Relaxed structures from a DFT study of Te on Ge's site at the coherent twin boundary on (111) in Ge (Fd-3m)

They can include metastable forms and reference structures, such as a clean host or a free molecule. Learned potentials proposed many of the starting structures, and made any amorphous part.

A guest at one site (Ge239Te), relaxed in r2SCAN:
240
Lattice="12.042 -6.9525 0 0 13.9049 0 0 0 32.7976" pbc="T T T"
Ge 6.022 -3.477 0.001
Ge 10.027 -3.439 -0.001
Ge 4.05 -0.011 -0.001
Ge 8.028 0 0.006
Ge 2.016 3.513 -0.001
Ge 6.021 3.476 0.001
Ge 10.008 3.451 -0.001
Ge 7.993 6.942 -0.001
Ge 0 6.954 0.001
Ge 4.014 6.952 0.006
Ge 2.036 10.403 -0.001
Te 0 0 0.174
Ge 6.023 -3.476 2.459
Ge 10.024 -3.457 2.454
Ge 4.037 0 2.454
Ge 8.029 0.001 2.468
Ge 2.018 3.496 2.454
Ge 6.019 3.475 2.46
Ge 10.024 3.458 2.454
Ge 0.001 6.954 2.459
Ge 4.015 6.953 2.468
Ge 8.007 6.951 2.454
Ge 2.019 10.41 2.454
Ge 8.028 -4.635 3.275
Ge 2.068 -1.194 3.267
Ge 6.033 -1.162 3.277
Ge 10.034 -1.147 3.277
Ge 4.015 2.318 3.276
Ge 8.019 2.311 3.278
Ge 0.001 2.388 3.267
Ge 2.01 5.806 3.277
Ge 6.011 5.789 3.278
Ge 9.977 5.76 3.267
Ge 0 9.27 3.275
Ge 4.024 9.263 3.277
Ge 0.001 0.001 3.644
Ge 8.035 -4.64 5.734
Ge 2.059 -1.19 5.73
Ge 6.028 -1.171 5.736
Ge 10.042 -1.148 5.736
Ge 4.005 2.312 5.735
Ge 8.013 2.319 5.737
Ge -0.001 2.378 5.73
Ge 2 5.806 5.736
Ge 6.015 5.78 5.737
Ge 9.983 5.764 5.729
Ge -0.001 9.278 5.734
Ge 4.027 9.27 5.736
Ge 10.053 -5.803 6.521
Ge 8.04 -2.316 6.543
Ge 1.989 1.148 6.521
Ge 6.017 1.149 6.542
Ge 10.028 1.167 6.542
Ge 4.003 4.636 6.542
Ge 2.014 8.121 6.543
Ge 6.025 8.1 6.542
Ge 0.001 11.608 6.521
Ge 4.048 -2.337 6.592
Ge 7.996 4.617 6.592
Ge 0 4.674 6.592
Ge 10.037 -5.794 9.004
Ge 8.032 -2.318 9.023
Ge 2.006 1.158 9.004
Ge 6.019 1.156 9.022
Ge 10.034 1.162 9.022
Ge 4.011 4.635 9.022
Ge 2.009 8.115 9.023
Ge 6.023 8.108 9.022
Ge 0 11.589 9.004
Ge 4.035 -2.329 9.053
Ge 8.008 4.623 9.053
Ge 0 4.659 9.053
Ge 8.032 -4.638 9.837
Ge 2.011 -1.162 9.832
Ge -0.001 2.322 9.832
Ge 4.009 2.314 9.836
Ge 10.031 5.791 9.832
Ge -0.001 9.275 9.837
Ge 6.03 -1.157 9.856
Ge 10.028 -1.152 9.856
Ge 8.024 2.308 9.856
Ge 2.013 5.801 9.856
Ge 6.011 5.795 9.856
Ge 4.017 9.26 9.856
Ge 8.03 -4.635 12.292
Ge 2.007 -1.158 12.287
Ge 6.027 -1.156 12.306
Ge 10.031 -1.155 12.306
Ge 0.001 2.317 12.287
Ge 4.014 2.317 12.291
Ge 8.028 2.312 12.306
Ge 2.013 5.798 12.306
Ge 6.016 5.797 12.306
Ge 10.036 5.794 12.287
Ge 0.001 9.271 12.292
Ge 4.015 9.264 12.306
Ge 6.023 -3.477 13.112
Ge 10.036 -3.477 13.109
Ge 0 0 13.107
Ge 4.013 -0.001 13.109
Ge 8.028 0 13.13
Ge 2.006 3.475 13.109
Ge 6.019 3.475 13.112
Ge 10.035 3.478 13.109
Ge 0 6.954 13.112
Ge 4.014 6.952 13.13
Ge 8.029 6.952 13.109
Ge 2.007 10.43 13.109
Ge 6.023 -3.477 15.567
Ge 10.036 -3.477 15.565
Ge 0.001 0 15.563
Ge 4.014 0 15.565
Ge 8.028 0 15.58
Ge 2.007 3.476 15.565
Ge 6.02 3.476 15.567
Ge 10.036 3.477 15.565
Ge 0 6.954 15.567
Ge 4.015 6.953 15.58
Ge 8.029 6.953 15.565
Ge 2.007 10.429 15.565
Ge 10.036 -5.794 16.382
Ge 4.014 -2.318 16.382
Ge 8.029 -2.32 16.386
Ge 2.006 1.158 16.382
Ge 6.018 1.159 16.386
Ge 10.036 1.16 16.386
Ge 0 4.635 16.382
Ge 4.013 4.632 16.386
Ge 8.028 4.635 16.382
Ge 2.005 8.113 16.386
Ge 6.023 8.111 16.386
Ge 0 11.588 16.382
Ge 10.036 -5.794 18.838
Ge 4.014 -2.317 18.838
Ge 8.029 -2.319 18.84
Ge 2.007 1.159 18.838
Ge 6.02 1.159 18.84
Ge 10.036 1.16 18.84
Ge 0 4.635 18.838
Ge 4.014 4.633 18.84
Ge 8.028 4.635 18.838
Ge 2.006 8.112 18.84
Ge 6.023 8.112 18.84
Ge 0 11.588 18.838
Ge 8.029 -4.636 19.656
Ge 2.006 -1.159 19.654
Ge 6.021 -1.159 19.653
Ge 10.035 -1.159 19.653
Ge -0.001 2.317 19.654
Ge 4.013 2.317 19.656
Ge 8.027 2.317 19.653
Ge 2.006 5.793 19.653
Ge 6.02 5.793 19.653
Ge 10.035 5.793 19.654
Ge 0 9.271 19.656
Ge 4.014 9.27 19.653
Ge 8.029 -4.635 22.108
Ge 2.008 -1.159 22.107
Ge 6.022 -1.158 22.106
Ge 10.035 -1.158 22.106
Ge 0.001 2.318 22.107
Ge 4.015 2.318 22.108
Ge 8.029 2.317 22.106
Ge 2.008 5.794 22.106
Ge 6.022 5.794 22.106
Ge 10.035 5.794 22.107
Ge 0.001 9.27 22.108
Ge 4.015 9.27 22.106
Ge 6.02 -3.476 22.925
Ge 10.035 -3.476 22.927
Ge 0 0 22.927
Ge 4.014 0 22.927
Ge 8.028 0 22.927
Ge 2.007 3.477 22.927
Ge 6.022 3.477 22.925
Ge 10.035 3.476 22.927
Ge 0 6.951 22.925
Ge 4.014 6.952 22.927
Ge 8.027 6.952 22.927
Ge 2.007 10.428 22.927
Ge 6.017 -3.474 25.4
Ge 10.033 -3.475 25.402
Ge 0 0 25.404
Ge 4.017 0.001 25.402
Ge 8.028 0 25.404
Ge 2.009 3.478 25.402
Ge 6.025 3.479 25.4
Ge 10.035 3.473 25.402
Ge 0 6.947 25.4
Ge 4.014 6.952 25.404
Ge 8.025 6.953 25.402
Ge 2.007 10.426 25.402
Ge 8.023 -4.632 26.219
Ge 2.01 -1.16 26.218
Ge 6.022 -1.158 26.225
Ge 10.036 -1.159 26.225
Ge 0.001 2.32 26.218
Ge 4.02 2.321 26.218
Ge 8.029 2.318 26.225
Ge 2.008 5.794 26.225
Ge 6.022 5.795 26.225
Ge 10.034 5.793 26.218
Ge 0.001 9.264 26.219
Ge 4.015 9.27 26.225
Ge 8.012 -4.626 28.671
Ge 2.021 -1.167 28.67
Ge 6.022 -1.157 28.678
Ge 10.032 -1.159 28.678
Ge 0 2.333 28.67
Ge 4.029 2.326 28.671
Ge 8.029 2.315 28.678
Ge 2.009 5.794 28.678
Ge 6.019 5.795 28.679
Ge 10.021 5.785 28.67
Ge 0 9.252 28.671
Ge 4.013 9.268 28.678
Ge 10.031 -5.791 29.45
Ge 2.012 1.161 29.45
Ge 0 11.583 29.45
Ge 4.023 -2.322 29.502
Ge 8.027 -2.313 29.503
Ge 6.026 1.158 29.503
Ge 10.032 1.156 29.503
Ge 0 4.645 29.502
Ge 4.016 4.639 29.503
Ge 8.02 4.63 29.502
Ge 2.01 8.108 29.503
Ge 6.017 8.11 29.503
Ge 9.905 -5.719 31.888
Ge 2.135 1.233 31.889
Ge 0 11.437 31.888
Ge 4.021 -2.321 31.958
Ge 8.014 -2.31 31.959
Ge 10.034 1.142 31.96
Ge 6.034 1.167 31.959
Ge 0 4.643 31.958
Ge 4.028 4.642 31.959
Ge 8.022 4.631 31.958
Ge 2.007 8.095 31.959
Ge 6.007 8.119 31.96

A guest at one site (Ge239Te), relaxed in r2SCAN:
240
Lattice="12.042 -6.9525 0 0 13.9049 0 0 0 32.7976" pbc="T T T"
Ge 10.024 -3.449 -0.003
Ge 4.053 -0.049 0.021
Ge 1.984 3.534 0.021
Ge 9.982 3.453 0.005
Ge 7.981 6.918 0.005
Ge 2.025 10.406 -0.003
Ge 6.015 -3.471 2.447
Ge 8.037 -0.007 2.447
Ge 6.018 3.474 2.436
Ge 0.001 6.944 2.447
Ge 4.012 6.964 2.447
Ge 10.021 -3.475 2.455
Ge 4.023 -0.007 2.465
Ge 2.005 3.487 2.465
Ge 10.026 3.455 2.46
Ge 8.005 6.955 2.46
Ge 2.001 10.416 2.455
Ge 12.014 6.936 2.617
Ge 12.036 -4.606 3.291
Ge 6.03 -1.16 3.281
Ge 10.037 -1.158 3.277
Ge 4.014 2.317 3.267
Ge 8.014 2.307 3.272
Ge 12.039 2.306 3.274
Ge 2.011 5.802 3.281
Ge 6.005 5.787 3.272
Ge 9.982 5.763 3.293
Ge 4.015 9.271 3.277
Ge 8.017 9.273 3.274
Ge 2.03 12.727 3.291
Ge 12.037 -4.635 5.743
Ge 6.03 -1.161 5.731
Ge 10.036 -1.163 5.73
Ge 4.014 2.317 5.721
Ge 8.024 2.314 5.726
Ge 12.038 2.313 5.728
Ge 2.01 5.802 5.731
Ge 6.016 5.792 5.726
Ge 10.025 5.788 5.746
Ge 4.011 9.274 5.73
Ge 8.022 9.269 5.728
Ge 2.004 12.742 5.743
Ge 2.009 1.16 6.548
Ge 6.019 1.158 6.549
Ge 10.031 1.156 6.548
Ge 4.012 4.634 6.549
Ge 6.017 8.109 6.548
Ge 4.021 -2.317 6.553
Ge 8.031 -2.321 6.555
Ge 0.004 4.641 6.553
Ge 8.017 4.628 6.556
Ge 12.038 4.629 6.552
Ge 2.005 8.116 6.555
Ge 10.028 8.111 6.552
Ge 4.016 -2.316 9.028
Ge 8.031 -2.319 9.029
Ge 2.007 1.159 9.025
Ge 6.021 1.159 9.025
Ge 10.034 1.158 9.025
Ge 0.003 4.636 9.028
Ge 4.014 4.635 9.025
Ge 8.025 4.633 9.03
Ge 12.041 4.634 9.029
Ge 2.007 8.115 9.029
Ge 6.02 8.111 9.025
Ge 10.033 8.111 9.029
Ge 2.006 -1.159 9.846
Ge 6.023 -1.158 9.846
Ge 10.036 -1.159 9.848
Ge -0.001 2.317 9.846
Ge 4.013 2.317 9.846
Ge 8.027 2.315 9.848
Ge 12.04 2.316 9.848
Ge 2.008 5.795 9.846
Ge 6.018 5.794 9.848
Ge 10.032 5.792 9.847
Ge 4.014 9.271 9.848
Ge 8.026 9.269 9.848
Ge 8.028 -4.635 12.3
Ge 2.007 -1.158 12.298
Ge 6.022 -1.158 12.298
Ge 10.037 -1.158 12.3
Ge 0.001 2.317 12.298
Ge 4.014 2.318 12.298
Ge 8.028 2.317 12.3
Ge 2.009 5.794 12.298
Ge 6.021 5.794 12.3
Ge 10.035 5.794 12.299
Ge 0 9.27 12.3
Ge 4.015 9.271 12.3
Ge 6.021 -3.475 13.115
Ge 10.035 -3.477 13.114
Ge -0.001 0 13.114
Ge 4.014 0 13.114
Ge 8.028 -0.001 13.115
Ge 2.007 3.476 13.114
Ge 6.02 3.476 13.114
Ge 10.034 3.476 13.115
Ge 0.001 6.952 13.115
Ge 4.014 6.953 13.115
Ge 8.028 6.952 13.115
Ge 2.007 10.429 13.114
Ge 6.022 -3.475 15.569
Ge 10.036 -3.476 15.57
Ge 0 0 15.57
Ge 4.014 0 15.57
Ge 8.029 0 15.57
Ge 2.007 3.476 15.57
Ge 6.021 3.476 15.57
Ge 10.035 3.477 15.569
Ge 0.002 6.952 15.569
Ge 4.014 6.953 15.57
Ge 8.029 6.952 15.569
Ge 2.007 10.43 15.57
Ge 10.034 -5.794 16.386
Ge 4.014 -2.317 16.387
Ge 8.029 -2.318 16.386
Ge 2.007 1.159 16.386
Ge 6.021 1.158 16.386
Ge 10.036 1.158 16.383
Ge 0 4.635 16.387
Ge 4.014 4.635 16.386
Ge 8.028 4.635 16.386
Ge 2.007 8.112 16.386
Ge 6.021 8.112 16.383
Ge -0.001 11.587 16.386
Ge 10.035 -5.794 18.841
Ge 4.014 -2.317 18.842
Ge 8.029 -2.318 18.841
Ge 2.007 1.159 18.841
Ge 6.021 1.159 18.841
Ge 10.037 1.158 18.836
Ge 0 4.635 18.842
Ge 4.014 4.635 18.841
Ge 8.028 4.635 18.841
Ge 2.008 8.112 18.841
Ge 6.021 8.113 18.836
Ge -0.001 11.587 18.841
Ge 12.041 -4.636 19.657
Ge 6.022 -1.159 19.656
Ge 10.035 -1.158 19.656
Ge 4.014 2.317 19.659
Ge 8.031 2.315 19.652
Ge 12.04 2.317 19.656
Ge 2.007 5.795 19.656
Ge 6.021 5.797 19.652
Ge 10.034 5.793 19.659
Ge 4.015 9.27 19.656
Ge 8.026 9.269 19.656
Ge 2.005 12.746 19.656
Ge 8.026 -4.635 22.108
Ge 12.04 -4.635 22.109
Ge 6.023 -1.159 22.108
Ge 10.035 -1.157 22.109
Ge 4.016 2.319 22.112
Ge 8.035 2.316 22.102
Ge 2.008 5.796 22.108
Ge 6.023 5.8 22.102
Ge 10.036 5.794 22.112
Ge -0.001 9.269 22.108
Ge 4.016 9.269 22.109
Ge 2.006 12.745 22.109
Ge 6.02 -3.476 22.931
Ge 10.031 -3.475 22.925
Ge -0.001 0 22.933
Ge 4.014 -0.005 22.925
Ge 8.027 0 22.932
Ge 2.003 3.478 22.925
Ge 6.032 3.482 22.91
Ge 10.036 3.476 22.932
Ge 0 6.952 22.931
Ge 4.014 6.951 22.932
Ge 8.028 6.953 22.932
Ge 2.006 10.424 22.925
Ge 6.021 -3.473 25.409
Ge 10.036 -3.468 25.399
Ge 0.003 0.002 25.411
Ge 4.019 0.006 25.398
Ge 8.027 0.003 25.41
Ge 2.014 3.477 25.398
Ge 6.04 3.487 25.376
Ge 10.037 3.474 25.41
Ge 0.003 6.951 25.409
Ge 4.016 6.95 25.41
Ge 8.027 6.956 25.41
Ge 2.015 10.426 25.399
Ge 8.033 -4.629 26.224
Ge 2.014 -1.164 26.218
Ge 6.02 -1.156 26.23
Ge 10.036 -1.154 26.23
Ge -0.001 2.326 26.218
Ge 4.044 2.335 26.185
Ge 8.029 2.321 26.229
Ge 2.009 5.791 26.23
Ge 6.025 5.793 26.229
Ge 10.037 5.795 26.226
Ge 0.008 9.271 26.224
Ge 4.018 9.268 26.23
Ge 4.002 2.311 28.63
Ge 12.03 -4.63 28.67
Ge 10.035 -1.162 28.687
Ge 6.02 -1.149 28.687
Ge 8.012 2.304 28.687
Ge 12.039 2.299 28.681
Ge 2.015 5.788 28.687
Ge 6.002 5.786 28.687
Ge 10.016 5.783 28.683
Ge 4.012 9.271 28.687
Ge 8.011 9.277 28.681
Ge 2.005 12.733 28.67
Ge 1.988 1.148 29.438
Ge 4.016 -2.318 29.503
Ge 8.026 -2.313 29.505
Ge 5.998 1.164 29.518
Ge 10.029 1.157 29.503
Ge 0.001 4.637 29.503
Ge 4.007 4.612 29.518
Ge 8.011 4.625 29.5
Ge 12.035 4.625 29.471
Ge 2.009 8.107 29.505
Ge 6.016 8.107 29.503
Ge 10.023 8.11 29.471
Ge 2.982 1.722 31.569
Ge 12.015 4.482 31.925
Ge 9.889 8.164 31.925
Ge 8.028 -2.298 31.962
Ge 12.03 -2.304 31.963
Ge 6.051 1.123 31.984
Ge 10.068 1.152 31.962
Ge 7.995 4.616 31.958
Ge 3.998 4.679 31.984
Ge 2.024 8.102 31.962
Ge 6.032 8.143 31.962
Ge 4.019 11.57 31.963
Te 0.151 0.087 32.733
Ge 6.036 -3.463 32.786
Ge 8.08 0.008 32.788
Ge 5.987 3.457 32.774
Ge 0.019 6.959 32.786
Ge 4.046 6.994 32.788

A guest at one site (Ge239Te), relaxed in r2SCAN:
240
Lattice="12.042 -6.9525 0 0 13.9049 0 0 0 32.7976" pbc="T T T"
Ge 10.019 -3.417 -0.001
Ge 4.072 -0.017 0.001
Ge 9.997 3.436 -0.001
Ge 2.023 3.533 0.001
Ge 7.976 6.937 -0.001
Ge 2.052 10.382 -0.001
Ge 6.02 -3.472 2.447
Ge 6.029 3.479 2.447
Ge 0.004 6.947 2.447
Ge 10.023 -3.473 2.459
Ge 4.028 0.008 2.46
Ge 8.031 0.001 2.453
Ge 2.023 3.481 2.46
Ge 10.042 3.465 2.458
Ge 4.018 6.951 2.453
Ge 8.023 6.961 2.458
Ge 2.005 10.414 2.459
Ge 0.008 0.003 2.733
Ge 8.021 -4.63 3.281
Ge 2.054 -1.184 3.313
Ge 6.03 -1.16 3.28
Ge 10.038 -1.153 3.277
Ge 4.027 2.323 3.28
Ge 8.028 2.316 3.278
Ge 0.003 2.369 3.313
Ge 2.012 5.8 3.28
Ge 6.021 5.792 3.278
Ge 10 5.771 3.311
Ge 0.002 9.259 3.281
Ge 4.022 9.267 3.277
Ge 8.027 -4.635 5.736
Ge 6.024 -1.161 5.735
Ge 10.036 -1.158 5.733
Ge 4.017 2.317 5.735
Ge 8.028 2.316 5.734
Ge 2.009 5.795 5.735
Ge 6.022 5.792 5.734
Ge 0.001 9.266 5.736
Ge 4.016 9.267 5.733
Ge 2.025 -1.169 5.76
Ge 0.001 2.335 5.76
Ge 10.023 5.785 5.759
Ge 10.036 -5.794 6.551
Ge 8.03 -2.317 6.553
Ge 2.009 1.158 6.551
Ge 6.024 1.158 6.552
Ge 10.035 1.156 6.552
Ge 4.016 4.635 6.552
Ge 8.014 4.625 6.572
Ge 0 4.654 6.574
Ge 2.011 8.11 6.553
Ge 6.02 8.109 6.552
Ge 0.002 11.585 6.551
Ge 4.032 11.575 6.574
Ge 10.04 -5.793 9.027
Ge 4.028 -2.322 9.044
Ge 8.034 -2.316 9.028
Ge 2.011 1.159 9.028
Ge 6.026 1.16 9.028
Ge 10.039 1.158 9.029
Ge 0.004 4.646 9.044
Ge 4.019 4.636 9.028
Ge 8.025 4.631 9.043
Ge 2.013 8.113 9.028
Ge 6.024 8.112 9.029
Ge 0.005 11.589 9.027
Ge 8.031 -4.635 9.845
Ge 2.013 -1.16 9.846
Ge 0.004 2.321 9.846
Ge 4.018 2.318 9.846
Ge 10.037 5.793 9.846
Ge 0.003 9.27 9.845
Ge 6.029 -1.157 9.853
Ge 10.036 -1.156 9.855
Ge 8.031 2.314 9.853
Ge 2.014 5.797 9.853
Ge 6.021 5.795 9.853
Ge 4.018 9.266 9.855
Ge 8.032 -4.634 12.298
Ge 2.011 -1.158 12.299
Ge 6.028 -1.157 12.303
Ge 10.037 -1.157 12.304
Ge 0.004 2.318 12.299
Ge 4.018 2.318 12.298
Ge 8.033 2.316 12.303
Ge 2.014 5.796 12.303
Ge 6.024 5.795 12.303
Ge 10.04 5.794 12.298
Ge 0.004 9.27 12.298
Ge 4.018 9.268 12.304
Ge 6.025 -3.476 13.113
Ge 10.038 -3.477 13.114
Ge 0.004 0 13.114
Ge 4.017 0 13.113
Ge 8.031 0 13.122
Ge 2.011 3.476 13.113
Ge 6.025 3.476 13.114
Ge 10.039 3.476 13.113
Ge 0.004 6.953 13.113
Ge 4.018 6.952 13.122
Ge 8.032 6.953 13.113
Ge 2.01 10.429 13.114
Ge 6.023 -3.477 15.568
Ge 10.037 -3.477 15.568
Ge 0.003 -0.001 15.569
Ge 4.016 0 15.568
Ge 8.031 0 15.574
Ge 2.01 3.475 15.568
Ge 6.024 3.476 15.568
Ge 10.038 3.476 15.568
Ge 0.003 6.952 15.568
Ge 4.017 6.952 15.574
Ge 8.031 6.952 15.568
Ge 2.009 10.428 15.568
Ge 10.037 -5.795 16.384
Ge 4.015 -2.318 16.384
Ge 8.029 -2.32 16.384
Ge 2.009 1.158 16.384
Ge 6.022 1.159 16.385
Ge 10.038 1.158 16.384
Ge 0.002 4.634 16.384
Ge 4.016 4.633 16.385
Ge 8.03 4.634 16.384
Ge 2.007 8.11 16.384
Ge 6.024 8.111 16.384
Ge 0.002 11.586 16.384
Ge 10.035 -5.795 18.839
Ge 4.014 -2.319 18.838
Ge 8.028 -2.321 18.837
Ge 2.008 1.157 18.838
Ge 6.021 1.158 18.838
Ge 10.037 1.157 18.838
Ge 0.001 4.633 18.838
Ge 4.015 4.632 18.838
Ge 8.03 4.634 18.838
Ge 2.006 8.11 18.837
Ge 6.023 8.111 18.838
Ge 0.001 11.585 18.839
Ge 10.033 -1.161 19.649
Ge 4.013 9.267 19.649
Ge 6.021 -1.16 19.651
Ge 0 2.314 19.653
Ge 4.014 2.315 19.655
Ge 8.029 2.315 19.65
Ge 2.008 5.791 19.651
Ge 6.021 5.792 19.65
Ge 10.036 5.792 19.653
Ge 0 9.268 19.655
Ge 8.028 9.268 19.655
Ge 2.006 12.745 19.653
Ge 6.02 -1.159 22.102
Ge 10.032 -1.162 22.099
Ge -0.001 2.315 22.105
Ge 4.014 2.315 22.107
Ge 8.029 2.314 22.101
Ge 2.008 5.79 22.102
Ge 6.02 5.793 22.101
Ge 10.035 5.791 22.106
Ge -0.001 9.266 22.108
Ge 4.011 9.267 22.1
Ge 8.026 9.268 22.108
Ge 2.006 12.744 22.105
Ge 10.034 -3.478 22.922
Ge 4.012 -0.004 22.924
Ge 8.027 -0.003 22.922
Ge 12.039 -0.009 22.915
Ge 2.004 3.474 22.924
Ge 6.024 3.476 22.916
Ge 10.032 3.474 22.924
Ge 8.026 6.948 22.924
Ge 12.041 6.95 22.925
Ge 4.013 6.95 22.922
Ge 2.007 10.426 22.922
Ge 6.013 10.428 22.915
Ge 6.013 -3.472 25.387
Ge 10.035 -3.474 25.396
Ge 0.002 -0.001 25.404
Ge 4.018 -0.001 25.397
Ge 8.031 -0.001 25.399
Ge 2.009 3.477 25.397
Ge 6.031 3.48 25.389
Ge 10.035 3.472 25.398
Ge 0.001 6.94 25.386
Ge 4.016 6.952 25.399
Ge 8.026 6.951 25.397
Ge 2.011 10.425 25.396
Ge 8.019 -4.63 26.2
Ge 2.012 -1.162 26.216
Ge 6.023 -1.16 26.218
Ge 10.038 -1.16 26.219
Ge 0.001 2.32 26.216
Ge 4.025 2.322 26.202
Ge 8.03 2.317 26.219
Ge 2.009 5.793 26.218
Ge 6.023 5.793 26.219
Ge 10.035 5.791 26.217
Ge 0.002 9.256 26.199
Ge 4.016 9.27 26.219
Ge 12.04 -4.622 28.674
Ge 6.024 -1.159 28.674
Ge 10.031 -1.158 28.676
Ge 4.031 2.325 28.655
Ge 8.027 2.31 28.676
Ge 2.01 5.794 28.674
Ge 6.016 5.793 28.676
Ge 10.021 5.783 28.675
Ge 0 9.245 28.651
Ge 4.015 9.263 28.676
Ge 8.008 9.279 28.651
Ge 2.019 12.735 28.674
Ge 2.022 1.165 29.443
Ge 10.016 8.12 29.443
Ge 0 11.563 29.442
Ge 8.028 -2.319 29.499
Ge 6.02 1.155 29.501
Ge 10.036 1.159 29.501
Ge 0 4.645 29.496
Ge 4.012 4.633 29.501
Ge 8.017 4.627 29.496
Ge 2.008 8.109 29.499
Ge 6.023 8.109 29.501
Ge 4.024 11.58 29.496
Ge 9.801 -5.652 31.864
Ge 2.247 1.295 31.865
Ge 0.007 11.31 31.863
Ge 4.027 -2.324 31.953
Ge 8.013 -2.299 31.955
Ge 10.033 1.139 31.958
Ge 6.044 1.164 31.957
Ge 0.003 4.646 31.953
Ge 4.032 4.649 31.957
Ge 8.023 4.63 31.952
Ge 2.017 8.086 31.955
Ge 6.005 8.116 31.958
Ge 6.032 -3.479 32.785
Te 0.002 -0.001 32.785
Ge 8.027 0 32.793
Ge 6.018 3.472 32.786
Ge 4.016 6.949 32.793
Ge 0.004 6.96 32.786
